Relaxed crystal structures

RbTlTe2 (I4/mcm), relaxed in HSEsol:
{"group": "I4/mcm", "cell": {"a": 8.786, "c": 7.463}, "sites": [["Rb", "4a", 0, 0, 0.25], ["Tl", "4b", 0, 0.5, 0.25], ["Te", "8h", 0.1742, 0.6742, 0]]}
